Relaxed structures from a DFT study of Cl at the coincidence interface of Ir(111) with Ti(0001)

They can include metastable forms and reference structures, such as a clean host or a free molecule. Learned potentials proposed many of the starting structures, and made any amorphous part.

A periodic cell (ClIr95Ti52), relaxed in r2SCAN with the first 29 atoms held:
148
Lattice="10.8748 0 0 -5.4374 9.4178 0 -5.4374 3.1393 22.3239" pbc="T T T"
Ti -0.002 6.284 19.04
Ti -1.006 3.312 19.089
Ti 2.098 4.224 19.104
Ti -5.723 4.814 19.077
Ti -2.835 5.494 19.104
Ti 3.073 6.9 19.089
Ti -4.778 7.693 19.085
Ti -2.073 8.639 19.089
Ti 0.731 9.132 19.104
Ti -7.268 9.715 19.085
Ti -4.272 10.86 19.085
Ti -1.306 11.481 19.077
Ti -9.289 11.973 19.077
Ir 2.733 3.051 21.202
Ir 5.435 3.144 21.175
Ir -2.685 3.217 21.197
Ir 0.084 3.154 21.236
Ir -4.169 5.532 21.202
Ir -1.327 5.504 21.198
Ir 1.336 5.526 21.198
Ir 3.996 5.493 21.197
Ir -2.755 7.774 21.236
Ir -0.015 7.821 21.198
Ir 2.666 7.923 21.236
Ir -1.316 10.141 21.197
Ir 1.43 10.268 21.202
Ir -5.53 7.881 21.323
Ir -4.059 10.115 21.323
Ir -6.73 10.272 21.323
Ir -0.018 1.563 1.172
Ir 2.699 1.579 1.172
Ir 5.457 1.572 1.169
Ir 8.159 1.556 1.17
Ir -1.401 3.919 1.194
Ir 1.317 3.912 1.193
Ir 4.067 3.908 1.168
Ir 6.786 3.945 1.166
Ir 2.744 6.248 1.196
Ir -2.712 6.323 1.196
Ir 0 6.281 1.229
Ir 5.451 6.292 1.17
Ir 1.392 8.608 1.194
Ir 4.096 8.626 1.172
Ir -4.077 8.657 1.173
Ir -1.348 8.675 1.199
Ir 1.356 0.797 3.39
Ir 4.081 0.802 3.388
Ir 6.8 0.783 3.392
Ir 9.508 0.782 3.382
Ir -0.017 3.136 3.388
Ir 2.716 3.143 3.392
Ir 5.438 3.141 3.397
Ir 8.142 3.136 3.393
Ir -1.365 5.495 3.399
Ir 1.364 5.487 3.405
Ir 4.089 5.485 3.391
Ir 6.798 5.497 3.391
Ir 2.731 7.837 3.388
Ir 5.435 7.842 3.378
Ir -2.712 7.863 3.398
Ir 0.009 7.856 3.399
Ir 1.358 2.34 5.604
Ir 4.082 2.35 5.61
Ir -1.358 2.361 5.601
Ir 6.803 2.364 5.611
Ir -2.731 4.724 5.605
Ir 0.003 4.707 5.605
Ir 2.716 4.692 5.612
Ir 5.43 4.708 5.616
Ir -4.093 7.069 5.592
Ir -1.363 7.071 5.595
Ir 1.367 7.058 5.603
Ir 4.075 7.056 5.606
Ir -5.434 9.409 5.578
Ir -2.716 9.417 5.591
Ir 0.02 9.426 5.601
Ir 2.735 9.425 5.602
Ir -0.015 1.546 7.786
Ir 2.741 1.551 7.802
Ir 5.461 1.581 7.818
Ir 8.155 1.593 7.829
Ir 1.356 3.906 7.83
Ir 4.063 3.915 7.848
Ir 6.785 3.933 7.827
Ir -1.369 3.96 7.814
Ir 2.703 6.231 7.824
Ir -2.741 6.309 7.802
Ir 0.008 6.273 7.797
Ir 5.42 6.263 7.834
Ir -4.069 8.646 7.811
Ir -1.316 8.646 7.786
Ir 1.415 8.629 7.792
Ir 4.097 8.605 7.814
Ir -0.027 2.966 9.941
Ir -1.471 5.664 9.982
Ir 2.752 7.792 10.043
Ir -2.691 7.946 10.045
Ir 0.098 7.878 9.959
Ir 2.743 3.005 10.079
Ir 5.443 3.144 10.145
Ir -2.722 3.242 10.142
Ir 3.98 5.433 10.127
Ir -4.136 5.556 10.137
Ir -5.436 7.867 10.114
Ir -6.786 10.144 10.137
Ir -1.258 10.16 10.121
Ir 1.447 10.206 10.123
Ir -4.112 10.171 10.177
Cl 0.449 4.954 10.989
Ti 1.995 6.073 12.122
Ti -2.123 2.071 12.226
Ti 3.819 3.718 12.219
Ti 4.743 6.591 12.235
Ti -3.364 7.074 12.226
Ti -0.644 8.048 12.195
Ti 2.379 8.802 12.24
Ti -2.593 10.205 12.235
Ti 0.962 2.914 12.274
Ti -4.189 4.229 12.261
Ti -5.432 9.434 12.309
Ti 0.296 10.902 12.257
Ti -1.362 4.885 12.451
Ti -3.747 2.642 14.504
Ti 2.063 4.191 14.491
Ti 5.021 4.843 14.503
Ti 0.084 6.328 14.468
Ti 2.993 7.029 14.513
Ti -2.123 8.458 14.511
Ti 0.78 9.183 14.497
Ti -1.302 11.399 14.502
Ti -0.832 3.266 14.557
Ti -3.007 5.582 14.563
Ti -4.963 7.769 14.562
Ti -7.136 9.87 14.559
Ti -4.194 10.654 14.577
Ti -1.219 5.052 16.745
Ti 0.86 2.978 16.807
Ti 3.741 3.686 16.827
Ti -4.158 4.315 16.84
Ti 1.688 5.837 16.777
Ti -6.223 6.552 16.822
Ti -3.295 7.236 16.818
Ti -0.46 7.957 16.768
Ti 2.438 8.669 16.795
Ti -2.543 10.146 16.824
Ti 0.373 10.849 16.828
Ti -7.537 11.541 16.839
Ti -5.458 9.428 16.871

A periodic cell (ClIr95Ti52), relaxed in r2SCAN with the first 29 atoms held:
148
Lattice="10.8748 0 0 -5.4374 9.4178 0 -5.4374 3.1393 22.3239" pbc="T T T"
Ti -0.002 6.284 19.04
Ti -1.006 3.312 19.089
Ti 2.098 4.224 19.104
Ti -5.723 4.814 19.077
Ti -2.835 5.494 19.104
Ti 3.073 6.9 19.089
Ti -4.778 7.693 19.085
Ti -2.073 8.639 19.089
Ti 0.731 9.132 19.104
Ti -7.268 9.715 19.085
Ti -4.272 10.86 19.085
Ti -1.306 11.481 19.077
Ti -9.289 11.973 19.077
Ir 2.733 3.051 21.202
Ir 5.435 3.144 21.175
Ir -2.685 3.217 21.197
Ir 0.084 3.154 21.236
Ir -4.169 5.532 21.202
Ir -1.327 5.504 21.198
Ir 1.336 5.526 21.198
Ir 3.996 5.493 21.197
Ir -2.755 7.774 21.236
Ir -0.015 7.821 21.198
Ir 2.666 7.923 21.236
Ir -1.316 10.141 21.197
Ir 1.43 10.268 21.202
Ir -5.53 7.881 21.323
Ir -4.059 10.115 21.323
Ir -6.73 10.272 21.323
Ir -0.026 1.563 1.169
Ir 2.694 1.579 1.171
Ir 5.45 1.572 1.169
Ir 8.152 1.555 1.169
Ir -1.409 3.918 1.198
Ir 1.312 3.913 1.194
Ir 4.058 3.909 1.169
Ir 6.779 3.946 1.17
Ir -2.718 6.324 1.196
Ir -0.006 6.283 1.23
Ir 2.74 6.25 1.196
Ir 5.444 6.293 1.17
Ir 1.384 8.608 1.192
Ir 4.088 8.626 1.169
Ir -4.085 8.656 1.169
Ir -1.354 8.677 1.195
Ir 1.345 0.794 3.382
Ir 4.068 0.803 3.397
Ir 6.786 0.782 3.39
Ir 9.499 0.778 3.379
Ir -0.024 3.13 3.389
Ir 2.705 3.142 3.393
Ir 5.425 3.14 3.394
Ir 8.127 3.13 3.393
Ir -1.377 5.499 3.403
Ir 1.353 5.489 3.399
Ir 4.079 5.487 3.394
Ir 6.786 5.498 3.39
Ir 2.723 7.839 3.393
Ir 5.433 7.85 3.385
Ir -2.727 7.87 3.386
Ir -0.004 7.858 3.398
Ir 1.345 2.34 5.603
Ir 4.068 2.344 5.621
Ir -1.374 2.357 5.591
Ir 6.788 2.362 5.611
Ir -2.745 4.715 5.594
Ir -0.018 4.699 5.59
Ir 2.703 4.689 5.608
Ir 5.414 4.707 5.61
Ir -4.104 7.072 5.597
Ir -1.375 7.066 5.585
Ir 1.351 7.066 5.6
Ir 4.061 7.062 5.604
Ir -5.454 9.419 5.596
Ir -2.728 9.42 5.603
Ir -0.001 9.431 5.61
Ir 2.713 9.425 5.605
Ir -0.034 1.574 7.821
Ir 2.724 1.558 7.849
Ir 8.145 1.589 7.812
Ir -1.408 3.946 7.802
Ir 1.331 3.882 7.796
Ir 4.062 3.892 7.838
Ir 6.767 3.935 7.81
Ir 2.693 6.241 7.8
Ir -2.766 6.304 7.778
Ir -0.02 6.268 7.762
Ir 5.399 6.27 7.817
Ir -1.347 8.639 7.787
Ir 4.065 8.613 7.826
Ir -4.082 8.663 7.816
Ir 1.362 8.655 7.823
Ir 5.428 1.578 7.856
Ir 1.27 5.42 10.013
Ir -1.413 5.573 9.994
Ir 0.043 7.741 9.963
Ir -2.762 7.866 9.993
Ir -0.089 3.122 10.085
Ir 2.677 3.08 10.1
Ir 5.448 3.225 10.12
Ir -2.747 3.25 10.146
Ir 3.972 5.444 10.118
Ir -4.138 5.575 10.127
Ir 2.739 7.79 10.097
Ir -5.449 7.897 10.126
Ir -6.786 10.174 10.141
Ir -4.135 10.196 10.092
Ir 1.497 10.286 10.086
Cl -0.75 9.794 10.904
Ti -2.027 2.119 12.241
Ti 1.039 2.976 12.232
Ti 3.9 3.724 12.199
Ti -1.085 4.863 12.245
Ti 1.853 6.013 12.24
Ti 4.711 6.574 12.216
Ti -3.38 7.124 12.235
Ti 2.465 8.825 12.25
Ti -2.638 10.214 12.15
Ti -4.062 4.277 12.277
Ti -5.418 9.433 12.309
Ti -0.635 7.874 12.352
Ti 0.487 10.999 12.43
Ti -0.799 3.323 14.542
Ti 2.152 4.178 14.487
Ti 5.105 4.849 14.489
Ti -2.809 5.614 14.492
Ti 0.066 6.222 14.507
Ti 3.023 7.043 14.529
Ti -2.165 8.553 14.517
Ti 0.854 9.12 14.532
Ti -4.169 10.677 14.544
Ti -1.328 11.376 14.501
Ti -3.652 2.693 14.571
Ti -4.966 7.721 14.559
Ti -7.127 9.893 14.555
Ti 0.872 2.991 16.796
Ti 3.779 3.68 16.827
Ti -4.116 4.364 16.835
Ti -1.231 5.03 16.785
Ti 1.712 5.843 16.782
Ti -6.232 6.551 16.829
Ti -3.272 7.215 16.805
Ti -0.468 7.965 16.762
Ti 2.459 8.669 16.808
Ti -2.542 10.172 16.828
Ti 0.374 10.852 16.812
Ti -7.49 11.543 16.846
Ti -5.43 9.429 16.86

A periodic cell (ClIr95Ti52), relaxed in r2SCAN with the first 29 atoms held:
148
Lattice="10.8748 0 0 -5.4374 9.4178 0 -5.4374 3.1393 22.3239" pbc="T T T"
Ti -0.002 6.284 19.04
Ti -1.006 3.312 19.089
Ti 2.098 4.224 19.104
Ti -5.723 4.814 19.077
Ti -2.835 5.494 19.104
Ti 3.073 6.9 19.089
Ti -4.778 7.693 19.085
Ti -2.073 8.639 19.089
Ti 0.731 9.132 19.104
Ti -7.268 9.715 19.085
Ti -4.272 10.86 19.085
Ti -1.306 11.481 19.077
Ti -9.289 11.973 19.077
Ir 2.733 3.051 21.202
Ir 5.435 3.144 21.175
Ir -2.685 3.217 21.197
Ir 0.084 3.154 21.236
Ir -4.169 5.532 21.202
Ir -1.327 5.504 21.198
Ir 1.336 5.526 21.198
Ir 3.996 5.493 21.197
Ir -2.755 7.774 21.236
Ir -0.015 7.821 21.198
Ir 2.666 7.923 21.236
Ir -1.316 10.141 21.197
Ir 1.43 10.268 21.202
Ir -5.53 7.881 21.323
Ir -4.059 10.115 21.323
Ir -6.73 10.272 21.323
Ir -0.009 1.564 1.167
Ir 2.708 1.581 1.168
Ir 5.467 1.575 1.168
Ir 8.168 1.555 1.169
Ir -1.395 3.919 1.195
Ir 1.326 3.915 1.193
Ir 4.073 3.91 1.17
Ir 6.794 3.947 1.169
Ir -2.704 6.326 1.195
Ir 0.007 6.285 1.229
Ir 2.755 6.253 1.195
Ir 5.46 6.297 1.171
Ir 1.401 8.612 1.194
Ir 4.104 8.628 1.17
Ir -4.069 8.659 1.17
Ir -1.339 8.678 1.197
Ir 1.371 0.797 3.38
Ir 4.095 0.805 3.39
Ir 6.813 0.787 3.395
Ir 9.526 0.781 3.387
Ir -0.003 3.135 3.387
Ir 2.731 3.145 3.395
Ir 5.452 3.143 3.392
Ir 8.156 3.136 3.388
Ir -1.353 5.497 3.399
Ir 1.378 5.491 3.393
Ir 4.102 5.489 3.39
Ir 6.809 5.496 3.395
Ir 2.75 7.843 3.391
Ir -2.703 7.876 3.395
Ir 0.021 7.861 3.397
Ir 5.461 7.855 3.383
Ir 1.379 2.346 5.602
Ir -1.338 2.363 5.6
Ir 4.097 2.352 5.613
Ir 6.818 2.366 5.61
Ir -2.712 4.721 5.602
Ir 0.01 4.708 5.584
Ir 2.735 4.692 5.608
Ir 5.448 4.712 5.611
Ir -4.068 7.07 5.596
Ir -1.345 7.075 5.585
Ir 1.392 7.069 5.588
Ir 4.101 7.065 5.601
Ir -5.415 9.425 5.606
Ir -2.698 9.418 5.598
Ir 0.036 9.431 5.605
Ir 2.753 9.43 5.605
Ir 0.021 6.292 7.734
Ir 2.757 1.57 7.815
Ir 5.464 1.591 7.836
Ir 8.183 1.593 7.816
Ir 1.37 3.899 7.802
Ir 4.1 3.898 7.844
Ir 6.802 3.937 7.824
Ir -1.358 3.953 7.801
Ir 2.75 6.234 7.791
Ir -2.715 6.306 7.803
Ir 5.456 6.265 7.822
Ir -4.038 8.642 7.809
Ir -1.296 8.647 7.792
Ir 4.112 8.628 7.828
Ir 1.428 8.655 7.8
Ir 0.022 1.601 7.851
Ir 1.343 5.502 9.905
Ir -1.318 5.585 9.98
Ir 0.135 7.816 10.029
Ir -4.071 10.094 10.03
Ir 5.493 3.133 10.12
Ir -2.714 3.256 10.123
Ir 4.042 5.449 10.089
Ir -4.088 5.558 10.141
Ir 2.811 7.777 10.084
Ir -5.39 7.868 10.126
Ir -2.635 7.9 10.12
Ir -1.18 10.103 10.092
Ir -6.742 10.176 10.13
Ir 1.481 10.238 10.133
Ir -0.133 3.198 10.172
Cl 2.315 2.724 10.873
Ti -2.167 2.053 12.224
Ti 3.871 3.786 12.178
Ti 1.715 6.014 12.193
Ti 4.626 6.573 12.236
Ti 2.313 8.806 12.223
Ti -2.642 10.144 12.228
Ti 0.231 10.872 12.233
Ti -4.18 4.231 12.278
Ti -1.317 4.85 12.261
Ti -3.447 7.109 12.261
Ti -0.694 7.975 12.264
Ti -5.512 9.398 12.292
Ti 0.723 2.942 12.508
Ti -3.829 2.579 14.497
Ti 2.125 4.206 14.509
Ti 5.014 4.852 14.514
Ti -2.94 5.583 14.521
Ti -0.044 6.214 14.459
Ti 2.919 7.053 14.514
Ti -2.175 8.49 14.546
Ti 0.754 9.148 14.5
Ti -7.155 9.888 14.546
Ti -1.376 11.4 14.473
Ti -1.034 3.361 14.599
Ti -5.043 7.745 14.559
Ti -4.247 10.579 14.586
Ti 0.827 2.985 16.764
Ti 3.744 3.669 16.829
Ti -4.141 4.32 16.826
Ti -1.256 5.074 16.799
Ti 1.668 5.848 16.771
Ti -6.266 6.552 16.824
Ti -3.334 7.217 16.808
Ti -0.478 7.947 16.771
Ti 2.426 8.677 16.796
Ti -2.568 10.169 16.834
Ti 0.327 10.845 16.823
Ti -7.57 11.526 16.846
Ti -5.474 9.415 16.88

A periodic cell (ClIr95Ti52), relaxed in r2SCAN with the first 29 atoms held:
148
Lattice="10.8748 0 0 -5.4374 9.4178 0 -5.4374 3.1393 22.3239" pbc="T T T"
Ti -0.002 6.284 19.04
Ti -1.006 3.312 19.089
Ti 2.098 4.224 19.104
Ti -5.723 4.814 19.077
Ti -2.835 5.494 19.104
Ti 3.073 6.9 19.089
Ti -4.778 7.693 19.085
Ti -2.073 8.639 19.089
Ti 0.731 9.132 19.104
Ti -7.268 9.715 19.085
Ti -4.272 10.86 19.085
Ti -1.306 11.481 19.077
Ti -9.289 11.973 19.077
Ir 2.733 3.051 21.202
Ir 5.435 3.144 21.175
Ir -2.685 3.217 21.197
Ir 0.084 3.154 21.236
Ir -4.169 5.532 21.202
Ir -1.327 5.504 21.198
Ir 1.336 5.526 21.198
Ir 3.996 5.493 21.197
Ir -2.755 7.774 21.236
Ir -0.015 7.821 21.198
Ir 2.666 7.923 21.236
Ir -1.316 10.141 21.197
Ir 1.43 10.268 21.202
Ir -5.53 7.881 21.323
Ir -4.059 10.115 21.323
Ir -6.73 10.272 21.323
Ir -0.019 1.564 1.169
Ir 2.699 1.581 1.169
Ir 5.457 1.574 1.169
Ir 8.158 1.557 1.169
Ir -1.403 3.92 1.195
Ir 1.317 3.914 1.194
Ir 4.065 3.91 1.17
Ir 6.784 3.947 1.169
Ir -2.713 6.326 1.194
Ir -0.002 6.284 1.231
Ir 2.745 6.252 1.195
Ir 5.45 6.295 1.17
Ir 1.391 8.61 1.194
Ir 4.094 8.628 1.169
Ir -4.08 8.658 1.169
Ir -1.349 8.678 1.195
Ir 1.353 0.796 3.386
Ir 4.078 0.804 3.389
Ir 6.797 0.788 3.391
Ir 9.511 0.781 3.386
Ir -0.02 3.133 3.387
Ir 2.716 3.142 3.392
Ir 5.436 3.143 3.401
Ir 8.14 3.136 3.389
Ir -1.375 5.497 3.4
Ir 1.365 5.486 3.399
Ir 4.089 5.489 3.389
Ir 6.794 5.5 3.391
Ir 2.735 7.841 3.387
Ir -2.72 7.873 3.388
Ir 0.006 7.864 3.4
Ir 5.444 7.854 3.386
Ir 1.359 2.343 5.603
Ir -1.364 2.359 5.602
Ir 4.085 2.351 5.62
Ir 6.798 2.369 5.62
Ir -2.732 4.725 5.595
Ir -0.007 4.707 5.583
Ir 2.712 4.696 5.596
Ir 5.425 4.708 5.62
Ir -4.093 7.072 5.603
Ir -1.364 7.074 5.582
Ir 1.366 7.065 5.583
Ir 4.078 7.063 5.603
Ir -5.439 9.422 5.605
Ir -2.717 9.424 5.602
Ir 0.014 9.426 5.595
Ir 2.73 9.43 5.603
Ir -0.02 1.573 7.825
Ir 2.751 1.579 7.843
Ir 5.454 1.58 7.836
Ir 8.134 1.598 7.844
Ir 1.35 3.894 7.789
Ir 4.075 3.91 7.836
Ir 6.781 3.938 7.836
Ir -1.384 3.956 7.784
Ir 2.704 6.246 7.783
Ir -2.744 6.307 7.788
Ir -0.002 6.281 7.758
Ir 5.425 6.251 7.844
Ir -1.324 8.642 7.782
Ir 1.393 8.644 7.787
Ir 4.088 8.619 7.825
Ir -4.069 8.654 7.824
Ir 1.292 5.442 9.989
Ir -1.376 5.582 9.99
Ir 0.078 7.824 9.985
Ir -0.092 3.143 10.115
Ir 2.588 3.085 10.113
Ir -2.687 3.229 10.06
Ir 3.986 5.481 10.061
Ir -4.062 5.637 10.115
Ir 2.759 7.771 10.113
Ir -5.441 7.882 10.119
Ir -2.672 7.928 10.109
Ir -1.302 10.136 10.057
Ir 1.472 10.118 10.11
Ir -6.77 10.189 10.122
Ir -4.107 10.189 10.123
Cl 5.451 3.147 10.889
Ti -2.099 2.064 12.19
Ti -1.149 4.864 12.249
Ti 1.811 5.989 12.248
Ti 4.711 6.562 12.19
Ti -0.643 7.984 12.246
Ti -2.591 10.216 12.188
Ti 0.973 2.945 12.282
Ti 3.739 3.761 12.32
Ti -4.037 4.305 12.331
Ti -3.37 7.107 12.279
Ti 2.418 8.789 12.283
Ti -5.427 9.419 12.288
Ti 0.319 10.768 12.319
Ti -3.746 2.586 14.512
Ti -0.878 3.313 14.527
Ti 2.046 4.166 14.536
Ti 5.074 4.876 14.513
Ti -2.841 5.575 14.538
Ti 0.007 6.277 14.471
Ti 3.016 7 14.528
Ti -2.127 8.527 14.525
Ti 0.816 9.1 14.536
Ti -1.311 11.374 14.512
Ti -4.991 7.728 14.552
Ti -7.113 9.884 14.552
Ti -4.186 10.646 14.552
Ti 0.835 2.963 16.804
Ti 3.762 3.682 16.825
Ti -4.131 4.321 16.823
Ti -1.208 5.036 16.783
Ti 1.684 5.857 16.782
Ti -6.231 6.551 16.832
Ti -3.291 7.222 16.804
Ti -0.475 7.951 16.78
Ti 2.459 8.664 16.803
Ti -2.552 10.166 16.832
Ti 0.37 10.839 16.824
Ti -7.525 11.546 16.833
Ti -5.437 9.421 16.868

A periodic cell (ClIr95Ti52), relaxed in r2SCAN with the first 29 atoms held:
148
Lattice="10.8748 0 0 -5.4374 9.4178 0 -5.4374 3.1393 22.3239" pbc="T T T"
Ti -0.002 6.284 19.04
Ti -1.006 3.312 19.089
Ti 2.098 4.224 19.104
Ti -5.723 4.814 19.077
Ti -2.835 5.494 19.104
Ti 3.073 6.9 19.089
Ti -4.778 7.693 19.085
Ti -2.073 8.639 19.089
Ti 0.731 9.132 19.104
Ti -7.268 9.715 19.085
Ti -4.272 10.86 19.085
Ti -1.306 11.481 19.077
Ti -9.289 11.973 19.077
Ir 2.733 3.051 21.202
Ir 5.435 3.144 21.175
Ir -2.685 3.217 21.197
Ir 0.084 3.154 21.236
Ir -4.169 5.532 21.202
Ir -1.327 5.504 21.198
Ir 1.336 5.526 21.198
Ir 3.996 5.493 21.197
Ir -2.755 7.774 21.236
Ir -0.015 7.821 21.198
Ir 2.666 7.923 21.236
Ir -1.316 10.141 21.197
Ir 1.43 10.268 21.202
Ir -5.53 7.881 21.323
Ir -4.059 10.115 21.323
Ir -6.73 10.272 21.323
Ir 8.15 1.549 1.165
Ir -0.028 1.557 1.164
Ir 2.69 1.573 1.168
Ir 5.448 1.568 1.169
Ir -1.41 3.912 1.19
Ir 1.309 3.907 1.191
Ir 4.055 3.902 1.168
Ir 6.776 3.943 1.167
Ir 2.736 6.243 1.194
Ir -2.721 6.319 1.189
Ir -0.01 6.276 1.225
Ir 5.441 6.289 1.168
Ir 1.381 8.603 1.193
Ir 4.085 8.62 1.168
Ir -4.089 8.651 1.168
Ir -1.358 8.672 1.195
Ir 1.337 0.785 3.377
Ir 4.06 0.791 3.392
Ir 6.789 0.771 3.396
Ir 9.495 0.772 3.375
Ir -0.036 3.124 3.385
Ir 2.698 3.133 3.388
Ir 5.422 3.136 3.395
Ir 8.125 3.128 3.379
Ir -1.384 5.485 3.395
Ir 1.345 5.476 3.398
Ir 4.072 5.475 3.384
Ir 6.782 5.488 3.384
Ir -0.011 7.846 3.393
Ir 2.716 7.827 3.385
Ir 5.426 7.84 3.387
Ir -2.733 7.857 3.383
Ir -1.383 2.342 5.596
Ir 1.334 2.328 5.597
Ir 4.061 2.339 5.593
Ir 6.781 2.355 5.595
Ir -2.756 4.709 5.606
Ir -0.029 4.683 5.594
Ir 2.691 4.681 5.607
Ir 5.406 4.705 5.607
Ir 1.343 7.046 5.59
Ir 4.051 7.049 5.597
Ir -4.118 7.059 5.592
Ir -1.386 7.053 5.585
Ir -5.462 9.402 5.593
Ir -2.744 9.403 5.591
Ir -0.009 9.415 5.587
Ir 2.71 9.408 5.597
Ir -0.04 1.539 7.82
Ir 2.721 1.552 7.792
Ir 5.435 1.576 7.8
Ir 8.117 1.579 7.802
Ir -1.416 3.93 7.814
Ir 1.321 3.865 7.816
Ir 4.058 3.893 7.813
Ir 6.748 3.933 7.822
Ir -0.032 6.243 7.765
Ir 2.684 6.231 7.798
Ir -2.793 6.307 7.787
Ir 5.384 6.279 7.834
Ir -4.12 8.625 7.848
Ir -1.343 8.628 7.759
Ir 1.371 8.626 7.785
Ir 4.064 8.604 7.827
Ir -1.441 5.565 10.001
Ir 0.05 7.79 9.953
Ir -2.688 7.923 10.008
Ir -4.111 10.164 10.022
Ir -1.26 10.153 10.043
Ir 2.691 3.035 10.149
Ir -0.115 3.074 10.127
Ir 5.42 3.147 10.136
Ir -2.76 3.186 10.11
Ir 1.244 5.385 10.059
Ir 3.959 5.418 10.06
Ir -4.165 5.595 10.108
Ir 2.731 7.754 10.063
Ir -6.823 10.137 10.053
Ir 1.428 10.155 10.131
Ti 4.831 6.675 11.918
Ti -2.999 6.862 12.121
Ti -5.502 9.893 12.114
Ti -2.477 10.437 12.094
Ti 1.106 3.134 12.22
Ti -4.096 4.253 12.226
Ti -0.982 4.886 12.232
Ti 1.962 6.062 12.227
Ti -0.427 8.136 12.212
Ti 2.568 8.878 12.224
Ti -2.141 2.189 12.289
Ti 3.929 3.856 12.259
Ti 0.362 10.955 12.253
Cl -3.743 8.817 13.226
Ti 5.129 5.003 14.433
Ti 0.043 6.342 14.442
Ti 4.205 2.044 14.492
Ti -3.765 2.681 14.543
Ti -0.744 3.323 14.546
Ti 2.105 4.205 14.522
Ti -2.786 5.462 14.5
Ti 3.075 7.037 14.489
Ti 0.93 9.163 14.5
Ti -1.91 8.583 14.635
Ti -7.103 9.935 14.574
Ti -4.123 10.767 14.601
Ti -5.069 7.71 14.705
Ti 0.869 3.001 16.826
Ti 3.807 3.7 16.816
Ti -4.141 4.369 16.827
Ti -1.188 5.05 16.777
Ti 1.695 5.876 16.772
Ti -6.28 6.525 16.845
Ti -3.228 7.184 16.784
Ti -0.379 7.952 16.801
Ti 2.504 8.676 16.803
Ti -2.521 10.213 16.836
Ti 0.386 10.823 16.822
Ti -7.509 11.583 16.834
Ti -5.433 9.489 16.862

A periodic cell (Ir96Ti52), relaxed in r2SCAN with the first 29 atoms held:
148
Lattice="10.8748 0 0 -5.4374 9.4178 0 -5.4374 3.1393 22.3239" pbc="T T T"
Ti -0.002 6.284 19.04
Ti -1.006 3.312 19.089
Ti 2.098 4.224 19.104
Ti -5.723 4.814 19.077
Ti -2.835 5.494 19.104
Ti 3.073 6.9 19.089
Ti -4.778 7.693 19.085
Ti -2.073 8.639 19.089
Ti 0.731 9.132 19.104
Ti -7.268 9.715 19.085
Ti -4.272 10.86 19.085
Ti -1.306 11.481 19.077
Ti -9.289 11.973 19.077
Ir 2.733 3.051 21.202
Ir 5.435 3.144 21.175
Ir -2.685 3.217 21.197
Ir 0.084 3.154 21.236
Ir -4.169 5.532 21.202
Ir -1.327 5.504 21.198
Ir 1.336 5.526 21.198
Ir 3.996 5.493 21.197
Ir -2.755 7.774 21.236
Ir -0.015 7.821 21.198
Ir 2.666 7.923 21.236
Ir -1.316 10.141 21.197
Ir 1.43 10.268 21.202
Ir -5.53 7.881 21.323
Ir -4.059 10.115 21.323
Ir -6.73 10.272 21.323
Ir 0.001 1.532 1.173
Ir 5.472 1.546 1.182
Ir 8.178 1.522 1.17
Ir 2.716 1.552 1.174
Ir -1.382 3.888 1.197
Ir 1.334 3.884 1.195
Ir 4.079 3.883 1.168
Ir 6.802 3.919 1.169
Ir 2.761 6.223 1.193
Ir -2.693 6.297 1.193
Ir 0.017 6.256 1.229
Ir 5.469 6.266 1.17
Ir -4.059 8.629 1.175
Ir -1.329 8.649 1.202
Ir 1.409 8.581 1.194
Ir 4.114 8.594 1.171
Ir 1.384 0.744 3.392
Ir 6.827 0.737 3.389
Ir 9.539 0.728 3.385
Ir 4.109 0.76 3.397
Ir 0.009 3.086 3.394
Ir 2.738 3.098 3.396
Ir 5.463 3.096 3.392
Ir 8.168 3.087 3.388
Ir 1.391 5.444 3.402
Ir 4.114 5.442 3.39
Ir -1.339 5.451 3.402
Ir 6.826 5.455 3.39
Ir -2.686 7.821 3.395
Ir 0.036 7.809 3.409
Ir 2.763 7.789 3.39
Ir 5.473 7.801 3.392
Ir -1.33 2.275 5.597
Ir 1.39 2.27 5.606
Ir 4.112 2.29 5.616
Ir 6.822 2.304 5.611
Ir 0.034 4.636 5.593
Ir 2.755 4.64 5.613
Ir 5.461 4.638 5.584
Ir -2.698 4.655 5.603
Ir -4.04 7.006 5.609
Ir -1.314 7.011 5.605
Ir 1.412 7.006 5.609
Ir 4.12 7.001 5.611
Ir -5.399 9.341 5.609
Ir -2.662 9.362 5.588
Ir 0.044 9.365 5.618
Ir 2.742 9.365 5.586
Ir 0.04 1.46 7.819
Ir 2.768 1.478 7.826
Ir 5.477 1.502 7.84
Ir 8.175 1.504 7.815
Ir -1.335 3.827 7.775
Ir 1.398 3.799 7.799
Ir 4.109 3.836 7.839
Ir 6.802 3.878 7.811
Ir -2.65 6.213 7.8
Ir 0.077 6.19 7.782
Ir 2.781 6.168 7.828
Ir 4.126 8.534 7.848
Ir -1.293 8.558 7.84
Ir 1.425 8.56 7.831
Ir 5.475 6.203 7.856
Ir -4.022 8.542 7.862
Ir -0.033 2.978 10.05
Ir -2.702 3.114 10.033
Ir 1.415 5.323 10.04
Ir -1.248 5.366 9.957
Ti -5.317 7.795 9.97
Ir 5.454 3.088 10.129
Ir -3.98 5.482 10.077
Ir -2.546 7.72 10.063
Ir 0.158 7.69 10.108
Ir 2.807 7.714 10.1
Ir -6.775 10.076 10.097
Ir -4.021 10.055 10.112
Ir -1.25 10.092 10.135
Ir 1.457 10.129 10.147
Ir 2.73 2.993 10.15
Ir 4.146 5.441 10.235
Ti -2.195 2.356 12.237
Ti 0.86 3.407 12.208
Ti -4.369 4.423 12.233
Ti -1.835 5.785 12.186
Ti 1.573 6.237 12.24
Ti -0.646 8.375 12.248
Ti 2.458 8.948 12.243
Ti -5.542 9.918 12.241
Ti -2.634 10.531 12.219
Ti 0.313 11.068 12.247
Ti 3.725 3.889 12.276
Ti 4.559 6.704 12.37
Ir -3.731 8.084 12.444
Ti 4.102 2.08 14.495
Ti -3.84 2.829 14.533
Ti -0.972 3.615 14.465
Ti 2.032 4.315 14.52
Ti -3.195 5.836 14.477
Ti -0.101 6.449 14.503
Ti 2.833 7.198 14.546
Ti -2.258 8.575 14.507
Ti 0.764 9.345 14.51
Ti -4.314 10.887 14.491
Ti 4.935 4.93 14.613
Ti -5.11 7.989 14.582
Ti -7.217 10.078 14.557
Ti -1.319 5.145 16.732
Ti 0.761 3.08 16.773
Ti 3.7 3.723 16.845
Ti -4.146 4.415 16.843
Ti 1.654 5.923 16.783
Ti -6.287 6.649 16.824
Ti -3.349 7.26 16.793
Ti -0.495 8.082 16.765
Ti 2.412 8.764 16.808
Ti -2.614 10.25 16.81
Ti 0.338 10.94 16.827
Ti -7.55 11.655 16.822
Ti -5.481 9.53 16.87
